Relaxed structures: R-3m RbPrSe2(0001) on P21/c Ba2Bi2O5(10-1)

4 cells of RbPrSe2(0001) on 1 of Ba2Bi2O5(10-1), with [1-100] along [010]; the film is strained by −0.5% and −1.6% in the plane and +0.9% along its normal. The learned potential PET-MAD placed the film on the substrate, for up to three pairs of terminations. DFT then relaxed up to 6 Å on each side of the interface, with the rest of the substrate held and the rest of the film rigid, and the same atoms of each slab alone.

The interface (16 Ba, 16 Bi, 40 O, 12 Pr, 12 Rb and 24 Se atoms), relaxed in r2SCAN+rVV10:
120
Lattice="7.5427 0 0 0 8.6203 0 0 0 57.6" pbc="T T F"
Ba 0.66 6.762 6.856
O 1.459 0.677 6.972
Bi 2.479 2.457 7.085
O 2.978 6.426 7.373
O 0.318 3.999 7.475
O 4.264 1.748 7.948
Bi 4.588 5.367 8.009
Ba 6.76 1.452 8.207
O 5.864 7.023 8.19
O 1.994 2.577 9.218
Ba 3.182 8.35 9.171
Bi 0.833 4.322 9.518
O 0.628 8.157 9.679
O 3.927 5.553 10.008
O 6.839 3.179 10.32
Bi 6.623 7.065 10.494
Ba 4.309 2.9 10.748
O 5.502 0.195 10.774
O 1.77 4.078 11.813
Ba 0.582 1.342 11.854
Bi 2.849 5.858 12.085
O 3.107 1.109 12.237
O 0 7.272 12.572
O 4.436 4.816 12.907
Bi 4.694 0.066 13.059
O 5.773 1.847 13.331
Ba 6.961 4.582 13.29
Ba 3.19 3.003 14.394
O 2.001 5.739 14.353
Bi 0.923 7.52 14.625
O 0.665 2.77 14.777
O 3.771 0.313 15.112
O 6.878 6.477 15.447
Bi 6.62 1.727 15.599
Ba 4.353 6.244 15.83
O 5.541 3.508 15.871
Ba 0.582 4.665 16.933
O 1.77 7.401 16.893
Bi 2.849 0.561 17.165
O 3.107 4.432 17.317
O 0 1.975 17.652
O 4.436 8.138 17.987
Bi 4.694 3.389 18.138
O 5.773 5.169 18.41
Ba 6.961 7.905 18.37
O 2.001 0.442 19.433
Ba 3.19 6.326 19.473
Bi 0.923 2.222 19.705
O 0.665 6.093 19.857
O 3.771 3.636 20.192
O 6.878 1.179 20.526
Bi 6.62 5.05 20.678
Ba 4.369 0.848 20.92
O 5.595 6.829 20.952
O 1.72 2.129 22.011
Ba 0.558 8.012 22.013
Bi 2.932 3.837 22.227
O 3.103 7.756 22.57
O 0.178 5.267 22.727
O 4.463 2.639 22.869
Bi 4.628 6.671 23.488
Ba 6.899 2.615 23.632
O 5.899 8.368 23.686
Ba 3.057 1.116 24.525
O 2.229 3.89 24.64
Bi 0.98 5.563 24.636
O 0.561 0.778 25.232
O 4.014 7.137 25.442
O 6.96 4.591 25.516
O 5.263 1.855 25.799
Bi 6.218 0.025 25.882
Ba 4.822 4.343 26.71
Rb 1.075 2.901 27.176
Rb 1.89 7.548 27.275
Se 2.724 5.18 29.333
Se 6.495 7.404 29.306
Se 6.37 3.113 29.436
Se 2.722 1.031 29.45
Pr 0.173 0.937 31.017
Pr 0.172 5.269 30.99
Pr 3.999 7.422 30.973
Pr 3.944 3.107 31.122
Se 1.474 7.405 32.624
Se 5.225 0.918 32.681
Se 1.404 3.115 32.681
Se 5.232 5.3 32.672
Rb 2.714 0.952 35.014
Rb 6.486 3.107 35.014
Rb 2.714 5.262 35.014
Rb 6.486 7.417 35.014
Se 0.196 0.953 37.367
Se 3.967 3.108 37.367
Se 0.196 5.263 37.367
Se 3.967 7.418 37.367
Pr 5.229 0.952 39.014
Pr 1.457 3.107 39.014
Pr 5.229 5.262 39.014
Pr 1.457 7.417 39.014
Se 2.718 0.951 40.66
Se 6.49 3.107 40.66
Se 2.718 5.262 40.66
Se 6.49 7.417 40.66
Rb 0.2 0.952 43.012
Rb 3.971 3.107 43.012
Rb 0.2 5.262 43.012
Rb 3.971 7.417 43.012
Se 5.224 0.953 45.364
Se 1.453 3.108 45.364
Se 5.224 5.263 45.364
Se 1.453 7.418 45.364
Pr 2.737 0.951 47.014
Pr 6.467 3.105 47.042
Pr 2.737 5.261 47.014
Pr 6.467 7.415 47.042
Se 0.212 0.951 48.694
Se 3.987 3.107 48.666
Se 0.212 5.261 48.694
Se 3.987 7.417 48.666
Rb 1.499 3.101 50.734
Rb 1.499 7.411 50.734

The strained slab of R-3m RbPrSe2(0001) alone (12 Pr, 12 Rb and 24 Se atoms), relaxed in r2SCAN+rVV10:
48
Lattice="7.5427 0 0 0 8.6203 0 0 0 38.4" pbc="T T F"
Rb 1.364 3.103 7.547
Rb 1.363 7.411 7.547
Se 2.657 0.947 9.54
Se 2.657 5.257 9.541
Se 6.436 3.102 9.573
Se 6.436 7.412 9.573
Pr 0.134 0.947 11.223
Pr 3.95 3.102 11.177
Pr 0.134 5.257 11.224
Pr 3.95 7.412 11.177
Se 5.171 0.947 12.839
Se 1.44 3.101 12.842
Se 5.171 5.256 12.84
Se 1.44 7.412 12.843
Rb 2.691 0.945 15.191
Rb 6.462 3.1 15.191
Rb 2.691 5.255 15.191
Rb 6.462 7.41 15.191
Se 0.172 0.946 17.544
Se 3.943 3.101 17.544
Se 0.172 5.256 17.544
Se 3.943 7.411 17.544
Pr 5.205 0.945 19.191
Pr 1.434 3.1 19.191
Pr 5.205 5.255 19.191
Pr 1.434 7.41 19.191
Se 2.695 0.945 20.837
Se 6.466 3.1 20.837
Se 2.695 5.255 20.837
Se 6.466 7.41 20.837
Rb 0.176 0.945 23.189
Rb 3.948 3.1 23.189
Rb 0.176 5.255 23.189
Rb 3.948 7.41 23.189
Se 5.201 0.946 25.541
Se 1.429 3.101 25.541
Se 5.201 5.256 25.541
Se 1.429 7.411 25.541
Pr 2.714 0.944 27.191
Pr 6.444 3.099 27.219
Pr 2.714 5.254 27.191
Pr 6.444 7.409 27.219
Se 3.963 3.1 28.843
Se 3.963 7.41 28.843
Se 0.188 0.944 28.872
Se 0.188 5.254 28.872
Rb 1.475 3.094 30.911
Rb 1.475 7.405 30.911
